Relaxed point defects in Sb16Se21S3 (P-1)

Each is one defect in a periodic cell, named by the atoms that it adds and removes. Nearby atoms may have rearranged, and its site needn't be the most stable one. Unless it was free, the lattice is the bulk crystal's, which may come from another functional.

Co in place of one Sb atom (CoS6Sb31Se42), loosely relaxed in r2SCAN+rVV10:
80
Lattice="14.0461 -0.0598 -0.0015 -5.0119 13.1232 -0.0068 4.5357 6.5214 11.9805" pbc="T T T"
Sb 10.344 1.267 0.345
Sb -1.449 4.636 0.344
Sb 3.091 11.148 0.324
Sb 0.833 7.867 0.398
S 2.797 1.693 0.529
Se 5.2 4.856 0.59
Se 7.465 8.107 0.645
Se 9.747 11.385 0.637
Se 10.363 3.658 1.523
Se 0.873 10.315 1.53
Se 3.097 13.537 1.545
Se -1.45 7.023 1.585
Sb 14.287 1.023 1.701
Sb 2.473 4.27 1.686
Sb 4.718 7.597 1.748
Sb 7.035 10.839 1.716
Se 13.906 3.671 2.495
Se 2.119 6.956 2.526
Se 4.396 10.258 2.485
Se 6.66 13.503 2.485
Se 5.759 2.007 3.42
Se 8.031 5.312 3.416
Se -1.495 11.445 3.715
S 10.698 8.703 3.865
Sb 8.333 2.706 4.152
Sb 1.041 12.287 4.241
Sb 10.819 6.146 4.334
Se -2.742 15.094 4.323
Se 6.884 8.585 4.376
Se 4.425 5.322 4.456
Se 9.03 11.852 4.476
Co 12.748 9.19 4.702
Se 11.158 3.213 5.335
Se 1.038 9.685 5.255
Se 3.904 12.984 5.29
S 13.07 7.034 5.388
Sb 6.763 6.174 5.548
Sb -0.515 16.01 5.539
Sb 9.046 9.455 5.711
Sb 11.205 12.739 5.671
Sb 14.151 3.547 6.319
Sb 4.516 10.116 6.3
Sb 6.754 13.433 6.296
Sb 2.377 6.775 6.38
S 0.386 13.023 6.52
Se 2.518 16.318 6.577
Se 9.706 6.543 6.656
Se 11.96 9.873 6.758
Se 4.558 7.686 7.526
Se 6.711 10.955 7.485
Se 9.117 14.317 7.468
Se 16.412 4.353 7.566
Sb 2.874 13.578 7.595
Sb 0.598 10.487 7.747
Sb 5.258 16.899 7.702
Sb 12.35 7.255 7.819
S 3.162 10.947 8.253
Se 15.019 7.729 8.448
Se 7.855 17.646 8.402
Se 5.558 14.252 8.494
Se 11.49 12.619 9.441
Se 6.94 6.073 9.482
Se 9.195 9.312 9.46
Se -0.292 15.904 9.46
Sb 6.549 8.746 10.236
Sb 8.881 11.99 10.2
Sb 11.135 15.31 10.267
Sb -0.691 18.562 10.254
Se 10.506 6.022 10.429
Se 15.045 12.561 10.42
Se 12.72 9.283 10.491
Se 3.247 15.925 10.452
Se 3.865 8.178 11.313
Se 6.139 11.479 11.312
Se 8.399 14.712 11.345
S 10.806 17.884 11.417
Sb 10.469 8.434 11.641
Sb 12.755 11.741 11.617
Sb 15.041 14.978 11.625
Sb 3.238 18.317 11.618

Co in place of one Sb atom (CoS6Sb31Se42, charge +2, atomic moments summing to 1.5 μB), loosely relaxed in r2SCAN+rVV10:
80
Lattice="14.0461 -0.0598 -0.0015 -5.0119 13.1232 -0.0068 4.5357 6.5214 11.9805" pbc="T T T"
Sb 10.308 1.278 0.333
Sb -1.467 4.639 0.334
Sb 3.068 11.15 0.329
Sb 0.818 7.868 0.408
S 2.807 1.676 0.534
Se 5.207 4.846 0.598
Se 7.514 8.085 0.646
Se 9.814 11.318 0.616
Se 10.351 3.654 1.526
Se 0.863 10.311 1.544
Se 3.074 13.54 1.549
Se -1.462 7.011 1.59
Sb 14.275 1.014 1.673
Sb 2.482 4.253 1.663
Sb 4.717 7.587 1.72
Sb 7.019 10.841 1.704
Se 13.908 3.631 2.471
Se 2.134 6.946 2.521
Se 4.417 10.257 2.478
Se 6.655 13.496 2.456
Se 5.756 2.022 3.446
Se 8.037 5.341 3.45
Se -1.527 11.446 3.774
S 10.68 8.752 3.923
Sb 8.354 2.711 4.147
Sb 1.008 12.329 4.274
Sb 10.779 6.188 4.354
Se 6.852 8.604 4.406
Se 9.002 11.866 4.449
Se -2.752 15.109 4.37
Se 4.444 5.325 4.479
Co 12.658 9.271 4.819
Se 11.161 3.222 5.315
Se 0.966 9.703 5.251
Se 3.894 12.988 5.282
S 13.061 7.102 5.361
Sb 6.779 6.184 5.597
Sb -0.498 16.01 5.589
Sb 11.108 12.781 5.72
Sb 8.951 9.524 5.754
Sb 6.701 13.474 6.229
Sb 14.224 3.557 6.255
Sb 2.432 6.742 6.327
Sb 4.532 10.063 6.26
S 0.381 13.04 6.565
Se 2.531 16.333 6.58
Se 9.706 6.569 6.701
Se 11.885 9.917 6.818
Se 4.563 7.677 7.537
Se 6.692 10.966 7.465
Se 9.115 14.343 7.45
Se 16.433 4.358 7.572
Sb 2.878 13.616 7.596
Sb 5.234 16.907 7.678
Sb 12.437 7.174 7.815
Sb 0.677 10.461 7.774
S 3.166 10.949 8.23
Se 12.886 4.528 8.383
Se 15.054 7.712 8.461
Se 5.578 14.262 8.468
Se 6.967 6.068 9.442
Se 11.488 12.6 9.449
Se -0.288 15.872 9.434
Se 9.196 9.314 9.476
Sb 6.558 8.729 10.247
Sb 8.886 11.978 10.206
Sb 11.144 15.293 10.289
Sb -0.659 18.532 10.261
Se 10.556 6.022 10.405
Se 15.043 12.513 10.387
Se 3.276 15.9 10.425
Se 12.728 9.254 10.493
Se 3.861 8.147 11.286
Se 6.132 11.469 11.3
Se 8.398 14.717 11.326
S 10.839 17.868 11.39
Sb 10.487 8.408 11.644
Sb 12.768 11.716 11.614
Sb 15.049 14.96 11.585
Sb 3.243 18.298 11.571

Co in place of one Sb atom (CoS6Sb31Se42, charge +4), loosely relaxed in r2SCAN+rVV10:
80
Lattice="14.0461 -0.0598 -0.0015 -5.0119 13.1232 -0.0068 4.5357 6.5214 11.9805" pbc="T T T"
Sb 10.297 1.305 0.33
Sb -1.461 4.694 0.325
Sb 0.776 7.921 0.349
Sb 3.008 11.166 0.283
S 2.766 1.684 0.555
Se 5.25 4.845 0.652
Se 7.526 8.113 0.678
Se 9.797 11.332 0.66
Se 10.363 3.695 1.525
Se 3.042 13.536 1.538
Sb 14.264 1.056 1.643
Sb 2.482 4.282 1.637
Se -1.431 7.048 1.623
Se 0.855 10.309 1.566
Sb 4.686 7.615 1.689
Sb 6.977 10.863 1.662
Se 4.395 10.267 2.441
Se 6.619 13.51 2.443
Se 13.925 3.66 2.468
Se 2.129 6.971 2.466
Se 5.738 2.023 3.448
Se 8.039 5.378 3.447
Se -1.868 10.99 3.622
S 10.941 9.104 3.851
Sb 8.259 2.786 4.108
Se -2.719 15.001 4.318
Se 6.946 8.63 4.373
Sb 1.198 12.474 4.376
Se 4.443 5.32 4.476
Sb 10.768 5.909 4.455
Se 8.891 11.952 4.471
Co 12.921 9.015 4.841
Se 11.091 3.368 5.237
Se 3.693 13.01 5.172
Se 1.166 9.663 5.3
S 13.145 6.881 5.462
Sb 6.761 6.207 5.609
Sb -0.528 16.02 5.609
Sb 11.087 12.746 5.713
Sb 8.925 9.602 5.784
Sb 6.9 13.349 6.23
Sb 14.207 3.532 6.315
Sb 2.35 6.799 6.338
Sb 4.529 10.081 6.288
S 0.264 13.014 6.569
Se 2.481 16.374 6.557
Se 9.714 6.659 6.683
Se 12.132 9.731 6.874
Se 4.562 7.721 7.51
Se 6.777 10.992 7.478
Se 9.117 14.234 7.46
Se 16.402 4.322 7.563
Sb 2.817 13.595 7.602
Sb 5.199 16.94 7.692
Sb 0.667 10.403 7.782
Sb 12.46 7.157 7.877
S 3.263 11.031 8.234
Se 5.483 14.278 8.321
Se 7.833 17.495 8.398
Se 15.094 7.671 8.516
Se 6.949 6.087 9.495
Se 9.181 9.307 9.486
Se 11.502 12.609 9.456
Se -0.291 15.899 9.459
Sb 6.536 8.743 10.264
Sb 8.924 11.963 10.26
Sb 11.158 15.315 10.316
Sb -0.669 18.54 10.301
Se 10.521 6.007 10.403
Se 15.057 12.547 10.388
Se 3.253 15.923 10.407
Se 12.719 9.277 10.498
Se 3.826 8.189 11.256
Se 6.127 11.492 11.266
Se 8.391 14.727 11.282
S 10.799 17.89 11.345
Sb 12.78 11.722 11.638
Sb 15.055 14.96 11.617
Sb 3.257 18.284 11.62
Sb 10.496 8.403 11.658

Co in place of one Sb atom (CoS6Sb31Se42, charge -2, atomic moments summing to 1.9 μB), loosely relaxed in r2SCAN+rVV10:
80
Lattice="14.0461 -0.0598 -0.0015 -5.0119 13.1232 -0.0068 4.5357 6.5214 11.9805" pbc="T T T"
Sb 10.241 1.294 0.326
Sb 0.756 7.943 0.345
Sb 3.148 11.111 0.338
S 2.941 1.591 0.408
Se 5.195 4.819 0.615
Se 9.762 11.403 0.639
Se 7.522 8.066 0.683
Co 11.819 5.109 1.213
Se 0.935 10.312 1.524
Se 3.081 13.47 1.544
Se 10.049 3.529 1.635
Sb 14.141 1.202 1.685
Sb 2.245 4.359 1.675
Se -1.41 7.386 1.69
Sb 4.775 7.535 1.699
Sb 7.111 10.816 1.679
Se 13.658 3.835 2.211
Se 2.092 6.949 2.487
Se 4.453 10.222 2.472
Se 6.66 13.536 2.454
Se 5.715 2.022 3.431
Se -1.499 11.924 3.441
Se 8.008 5.325 3.507
S 10.31 8.568 3.626
Sb 8.387 2.691 4.201
Sb 10.673 5.944 4.248
Sb 1.081 12.495 4.211
Sb 12.815 9.09 4.269
Se 4.467 5.304 4.44
Se 6.78 8.583 4.437
Se 9.038 11.856 4.431
Se -2.845 15.239 4.389
Se 11.038 3.251 5.302
Se 1.57 9.74 5.338
Se 3.879 13.016 5.345
S 13.159 6.592 5.396
Sb 9.041 9.44 5.638
Sb 11.258 12.756 5.582
Sb -0.557 16.022 5.589
Sb 6.688 6.21 5.656
Sb 14.19 3.493 6.307
Sb 2.324 6.809 6.343
Sb 4.487 10.187 6.329
Sb 6.859 13.375 6.329
S 0.36 13.038 6.506
Se 9.713 6.537 6.636
Se 2.457 16.339 6.632
Se 12.002 9.869 6.669
Se 4.531 7.695 7.491
Se 6.812 10.998 7.509
Se 9.138 14.268 7.518
Se 16.378 4.342 7.568
Sb 12.387 7.123 7.699
Sb 0.738 10.422 7.706
Sb 2.89 13.645 7.667
Sb 5.192 16.935 7.717
S 3.257 11.011 8.356
Se 7.811 17.565 8.425
Se 15.049 7.676 8.453
Se 5.548 14.276 8.459
Se 6.921 6.014 9.408
Se 9.23 9.334 9.407
Se 11.649 12.55 9.441
Se -0.196 15.768 9.459
Sb 6.584 8.698 10.198
Sb 11.327 15.12 10.205
Sb 8.82 11.987 10.255
Sb -0.741 18.585 10.298
Se 10.499 6.031 10.416
Se 12.745 9.237 10.437
Se 3.285 15.914 10.448
Se 15.378 12.319 10.957
Se 3.891 8.14 11.202
Se 6.185 11.436 11.189
Se 8.448 14.686 11.333
S 10.85 17.872 11.419
Sb 10.404 8.451 11.586
Sb 3.186 18.4 11.571
Sb 12.829 11.608 11.682
Sb 15.146 14.941 11.698

Co in place of one Sb atom (CoS6Sb31Se42, charge -4), loosely relaxed in r2SCAN+rVV10:
80
Lattice="14.0461 -0.0598 -0.0015 -5.0119 13.1232 -0.0068 4.5357 6.5214 11.9805" pbc="T T T"
Sb 10.359 1.234 0.304
Sb 0.86 7.878 0.318
S 2.941 1.596 0.411
Sb 3.167 11.103 0.368
Se 5.189 4.824 0.635
Se 7.556 8.058 0.691
Se 9.769 11.449 0.67
Co 11.66 5.213 1.537
Se 0.932 10.274 1.513
Se 3.135 13.504 1.531
Se 10.036 3.515 1.591
Se -1.385 7.4 1.645
Sb 14.216 1.352 1.71
Sb 2.148 4.242 1.704
Sb 4.771 7.505 1.717
Sb 7.145 10.858 1.701
Se 13.489 3.962 2.275
Se 2.101 6.923 2.484
Se 4.471 10.22 2.499
Se 6.692 13.554 2.465
Se 5.719 2.031 3.402
Se 7.985 5.267 3.422
Se -1.504 11.933 3.392
S 10.356 8.586 3.541
Sb 10.787 5.806 3.75
Sb 8.421 2.689 4.165
Sb 12.819 9.035 4.224
Sb 1.053 12.505 4.194
Se 4.479 5.297 4.435
Se 6.816 8.553 4.407
Se 9.055 11.853 4.44
Se -2.849 15.248 4.402
Se 11.055 3.246 5.246
S 13.169 6.589 5.331
Se 1.599 9.754 5.337
Se 3.876 12.986 5.34
Sb 6.778 6.182 5.604
Sb 9.118 9.351 5.586
Sb 11.29 12.719 5.559
Sb -0.541 16.016 5.565
Sb 14.171 3.509 6.3
Sb 4.524 10.169 6.349
Sb 6.832 13.383 6.339
Sb 2.313 6.84 6.364
S 0.336 13.061 6.46
Se 11.983 9.886 6.618
Se 2.45 16.328 6.599
Se 9.615 6.612 6.859
Se 4.579 7.674 7.482
Se 6.842 10.974 7.506
Se 9.112 14.287 7.528
Se 16.36 4.358 7.575
Sb 12.225 7.128 7.568
Sb 5.11 17.099 7.587
Sb 0.78 10.367 7.721
Sb 2.97 13.651 7.682
S 3.279 10.994 8.373
Se 7.751 17.61 8.365
Se 15.081 7.7 8.48
Se 5.532 14.279 8.467
Se 6.908 6.006 9.442
Se 9.25 9.357 9.42
Se 11.688 12.547 9.435
Se -0.16 15.761 9.456
Sb 6.615 8.698 10.183
Sb 11.392 15.094 10.214
Sb 8.795 11.964 10.293
Sb -0.725 18.626 10.34
Se 12.74 9.241 10.421
Se 3.292 15.93 10.437
Se 10.541 6.015 10.475
Se 3.914 8.201 11.221
Se 6.154 11.414 11.212
Se 15.445 12.292 11.176
Se 8.467 14.701 11.351
S 10.84 17.878 11.448
Sb 10.457 8.451 11.594
Sb 3.218 18.364 11.586
Sb 12.84 11.618 11.721
Sb 15.152 14.948 11.744

Co in place of one Sb atom (CoS6Sb31Se42, charge -3, atomic moments summing to 1.2 μB), loosely relaxed in r2SCAN+rVV10:
80
Lattice="14.0461 -0.0598 -0.0015 -5.0119 13.1232 -0.0068 4.5357 6.5214 11.9805" pbc="T T T"
Sb 10.272 1.233 0.266
Sb 0.828 7.939 0.284
Sb 3.147 11.111 0.347
S 2.937 1.595 0.419
Se 5.138 4.839 0.636
Se 7.512 8.076 0.69
Se 9.732 11.459 0.669
Co 11.723 5.168 1.501
Se 0.932 10.295 1.514
Se 3.1 13.483 1.531
Se 10.006 3.473 1.577
Se -1.364 7.439 1.631
Sb 14.113 1.237 1.722
Sb 2.216 4.377 1.705
Sb 4.791 7.538 1.712
Sb 7.118 10.816 1.697
Se 13.641 3.854 2.376
Se 2.084 6.969 2.479
Se 4.45 10.228 2.486
Se 6.637 13.543 2.453
Se 5.705 2.02 3.407
Se 8.017 5.288 3.416
Se -1.505 11.933 3.412
S 10.345 8.547 3.536
Sb 10.778 5.81 3.847
Sb 8.39 2.67 4.158
Sb 12.82 9.054 4.216
Sb 1.056 12.496 4.208
Se 4.478 5.309 4.435
Se 6.808 8.556 4.409
Se 9.034 11.848 4.431
Se -2.85 15.246 4.398
Se 11.034 3.255 5.24
S 13.149 6.587 5.324
Se 1.582 9.734 5.332
Se 3.886 13.008 5.343
Sb 6.785 6.18 5.602
Sb 9.114 9.338 5.582
Sb 11.248 12.74 5.555
Sb -0.556 16.031 5.566
Sb 14.171 3.507 6.304
Sb 6.844 13.376 6.344
Sb 2.322 6.83 6.368
Sb 4.512 10.167 6.355
S 0.336 13.055 6.477
Se 11.99 9.868 6.618
Se 2.454 16.337 6.592
Se 9.607 6.618 6.795
Se 4.575 7.681 7.486
Se 6.832 10.977 7.507
Se 9.126 14.284 7.523
Se 16.362 4.347 7.571
Sb 12.232 7.118 7.57
Sb 5.132 17.094 7.596
Sb 0.763 10.386 7.705
Sb 2.933 13.643 7.671
Se 15.049 7.698 8.446
S 3.27 11.001 8.374
Se 5.521 14.298 8.434
Se 7.761 17.6 8.384
Se 6.887 6.027 9.439
Se 9.21 9.362 9.422
Se 11.627 12.554 9.456
Se -0.202 15.793 9.482
Sb 6.582 8.702 10.21
Sb 11.332 15.121 10.203
Sb 8.776 11.995 10.269
Sb -0.767 18.62 10.323
Se 12.723 9.24 10.406
Se 3.277 15.938 10.424
Se 10.502 6.033 10.469
Se 15.363 12.336 11.109
Se 3.865 8.189 11.233
Se 6.133 11.454 11.216
Se 8.457 14.709 11.347
S 10.829 17.872 11.442
Sb 10.404 8.462 11.595
Sb 3.182 18.402 11.589
Sb 12.818 11.588 11.704
Sb 15.166 14.967 11.729

Co in place of one Sb atom (CoS6Sb31Se42, charge -1, atomic moments summing to 2.7 μB), loosely relaxed in r2SCAN+rVV10:
80
Lattice="14.0461 -0.0598 -0.0015 -5.0119 13.1232 -0.0068 4.5357 6.5214 11.9805" pbc="T T T"
Sb 10.339 1.271 0.347
Sb -1.44 4.626 0.336
Sb 3.102 11.146 0.317
Sb 0.857 7.851 0.387
S 2.799 1.688 0.536
Se 5.203 4.852 0.593
Se 9.746 11.391 0.641
Se 7.467 8.115 0.653
Se 10.38 3.657 1.535
Se 0.891 10.303 1.522
Se -1.437 7.011 1.572
Se 3.105 13.528 1.555
Sb 14.298 1.017 1.711
Sb 2.47 4.254 1.699
Sb 7.041 10.84 1.73
Sb 4.735 7.604 1.759
Se 13.903 3.67 2.5
Se 2.126 6.953 2.521
Se 4.397 10.263 2.488
Se 6.668 13.507 2.488
Se 5.764 2.012 3.426
Se 8.023 5.313 3.419
Se -1.463 11.595 3.551
S 10.503 8.619 3.7
Sb 8.327 2.708 4.173
Sb 1.054 12.273 4.24
Sb 10.806 6.127 4.293
Se -2.765 15.16 4.346
Se 6.783 8.593 4.406
Se 9.05 11.843 4.446
Se 4.414 5.335 4.457
Co 12.612 9.205 4.696
Se 11.155 3.205 5.343
Se 1.196 9.704 5.278
Se 3.911 12.994 5.3
S 13.111 6.888 5.358
Sb 6.742 6.19 5.546
Sb -0.527 16.022 5.534
Sb 9.068 9.415 5.628
Sb 11.283 12.692 5.571
Sb 4.503 10.143 6.332
Sb 6.783 13.417 6.325
Sb 14.144 3.533 6.353
Sb 2.359 6.805 6.396
S 0.38 13.038 6.506
Se 9.707 6.54 6.624
Se 2.509 16.331 6.585
Se 11.869 9.951 6.909
Se 4.548 7.698 7.544
Se 6.753 10.955 7.495
Se 9.141 14.281 7.474
Se 16.407 4.374 7.585
Sb 2.891 13.572 7.607
Sb 12.367 7.266 7.721
Sb 0.579 10.479 7.695
Sb 5.266 16.893 7.706
S 3.18 10.987 8.295
Se 7.845 17.63 8.434
Se 15.012 7.731 8.466
Se 5.56 14.249 8.511
Se 6.945 6.072 9.485
Se 9.185 9.301 9.481
Se 11.503 12.632 9.456
Se -0.293 15.9 9.478
Sb 6.554 8.74 10.239
Sb 8.886 11.987 10.198
Sb 11.134 15.3 10.266
Sb -0.695 18.564 10.256
Se 10.507 6.031 10.424
Se 15.036 12.564 10.424
Se 12.728 9.279 10.525
Se 3.245 15.924 10.456
Se 3.863 8.171 11.324
Se 6.151 11.477 11.319
Se 8.398 14.708 11.355
S 10.813 17.892 11.43
Sb 12.749 11.738 11.638
Sb 15.052 14.968 11.641
Sb 3.248 18.314 11.624
Sb 10.47 8.432 11.657

Co in place of one Sb atom (CoS6Sb31Se42, charge +1, atomic moments summing to 0.8 μB), loosely relaxed in r2SCAN+rVV10:
80
Lattice="14.0461 -0.0598 -0.0015 -5.0119 13.1232 -0.0068 4.5357 6.5214 11.9805" pbc="T T T"
Sb 10.328 1.277 0.342
Sb -1.458 4.645 0.344
Sb 3.077 11.149 0.328
Sb 0.827 7.873 0.403
S 2.809 1.687 0.533
Se 5.209 4.852 0.597
Se 7.487 8.098 0.644
Se 9.781 11.355 0.629
Se 10.356 3.661 1.526
Se 0.868 10.315 1.544
Se 3.086 13.54 1.546
Se -1.453 7.021 1.591
Sb 14.288 1.021 1.691
Sb 2.479 4.267 1.679
Sb 4.723 7.596 1.736
Sb 7.032 10.838 1.711
Se 13.908 3.651 2.485
Se 2.125 6.954 2.526
Se 4.41 10.259 2.482
Se 6.663 13.501 2.466
Se 5.752 2.01 3.438
Se 8.032 5.326 3.443
Se -1.516 11.433 3.756
S 10.704 8.73 3.905
Sb 8.343 2.704 4.152
Sb 1.023 12.304 4.255
Sb 10.807 6.159 4.352
Se 6.866 8.597 4.403
Se -2.76 15.101 4.354
Se 4.433 5.318 4.47
Se 9.012 11.861 4.475
Co 12.698 9.232 4.789
Se 11.156 3.221 5.324
Se 0.989 9.685 5.257
Se 3.888 12.982 5.292
S 13.065 7.08 5.393
Sb 6.765 6.175 5.579
Sb -0.516 16.008 5.567
Sb 9.004 9.494 5.729
Sb 11.162 12.755 5.706
Sb 14.191 3.542 6.284
Sb 4.525 10.078 6.282
Sb 6.733 13.45 6.252
Sb 2.387 6.762 6.371
S 0.39 13.024 6.546
Se 2.518 16.329 6.577
Se 9.706 6.54 6.685
Se 11.925 9.885 6.803
Se 4.555 7.679 7.54
Se 6.698 10.963 7.475
Se 9.106 14.327 7.463
Se 16.415 4.349 7.577
Sb 2.874 13.607 7.6
Sb 5.246 16.898 7.69
Sb 12.379 7.213 7.841
Sb 0.637 10.477 7.768
S 3.161 10.954 8.236
Se 7.86 17.643 8.383
Se 15.03 7.72 8.475
Se 5.572 14.247 8.473
Se -0.286 15.888 9.449
Se 6.956 6.073 9.469
Se 9.193 9.315 9.477
Se 11.489 12.619 9.455
Sb 6.553 8.738 10.246
Sb 8.878 11.991 10.211
Sb 11.142 15.31 10.277
Sb -0.673 18.548 10.26
Se 10.529 6.023 10.422
Se 15.05 12.544 10.405
Se 3.262 15.919 10.442
Se 12.725 9.271 10.496
Se 3.863 8.162 11.303
Se 6.137 11.476 11.311
Se 8.402 14.714 11.337
S 10.821 17.885 11.409
Sb 10.477 8.426 11.646
Sb 12.762 11.732 11.615
Sb 15.049 14.974 11.608
Sb 3.243 18.309 11.604

Co in place of one Sb atom (CoS6Sb31Se42, charge +3, atomic moments summing to 0.7 μB), relaxed in r2SCAN+rVV10:
80
Lattice="14.0461 -0.0598 -0.0015 -5.0119 13.1232 -0.0068 4.5357 6.5214 11.9805" pbc="T T T"
Sb -1.454 4.679 0.338
Sb 3.021 11.149 0.312
Sb 10.306 1.291 0.351
Sb 0.775 7.913 0.364
S 2.774 1.681 0.545
Se 5.239 4.839 0.632
Se 7.506 8.1 0.66
Se 9.758 11.363 0.65
Se 10.363 3.689 1.528
Se 3.045 13.527 1.548
Se -1.434 7.04 1.622
Se 0.848 10.302 1.571
Sb 14.274 1.046 1.658
Sb 2.473 4.284 1.657
Sb 4.69 7.602 1.715
Sb 6.99 10.85 1.675
Se 13.92 3.667 2.487
Se 2.125 6.96 2.483
Se 4.39 10.252 2.464
Se 6.632 13.5 2.459
Se 5.743 2.024 3.446
Se 8.044 5.374 3.44
Se -1.86 11.001 3.623
S 10.952 9.11 3.849
Sb 8.265 2.786 4.108
Se -2.703 14.99 4.318
Se 6.963 8.622 4.374
Sb 1.205 12.467 4.377
Se 4.451 5.311 4.481
Sb 10.787 5.912 4.468
Se 8.898 11.948 4.473
Co 12.933 9.01 4.828
Se 3.695 13.011 5.187
Se 11.095 3.37 5.254
Se 1.167 9.674 5.311
S 13.141 6.887 5.474
Sb 6.779 6.195 5.608
Sb -0.516 16.011 5.614
Sb 11.104 12.737 5.711
Sb 8.935 9.599 5.787
Sb 6.905 13.349 6.236
Sb 14.199 3.538 6.332
Sb 2.353 6.804 6.335
Sb 4.525 10.085 6.298
S 0.266 13.012 6.568
Se 2.479 16.374 6.553
Se 9.718 6.661 6.689
Se 12.137 9.731 6.865
Se 4.564 7.718 7.506
Se 6.781 10.989 7.474
Se 9.116 14.234 7.459
Se 16.404 4.333 7.557
Sb 2.822 13.592 7.622
Sb 5.205 16.951 7.713
Sb 0.64 10.403 7.8
Sb 12.456 7.195 7.903
S 3.265 11.035 8.24
Se 5.483 14.278 8.322
Se 7.83 17.494 8.41
Se 15.101 7.673 8.515
Se 11.496 12.611 9.445
Se 6.94 6.079 9.492
Se 9.181 9.299 9.476
Se -0.286 15.901 9.459
Sb 8.909 11.969 10.243
Sb 6.534 8.742 10.259
Sb 11.147 15.32 10.303
Sb -0.683 18.549 10.278
Se 10.507 5.997 10.413
Se 15.059 12.56 10.4
Se 3.258 15.916 10.421
Se 12.719 9.266 10.508
Se 3.831 8.184 11.276
Se 6.136 11.483 11.281
Se 8.408 14.711 11.301
S 10.791 17.882 11.366
Sb 10.473 8.408 11.644
Sb 12.767 11.737 11.617
Sb 15.05 14.967 11.624
Sb 3.245 18.291 11.619
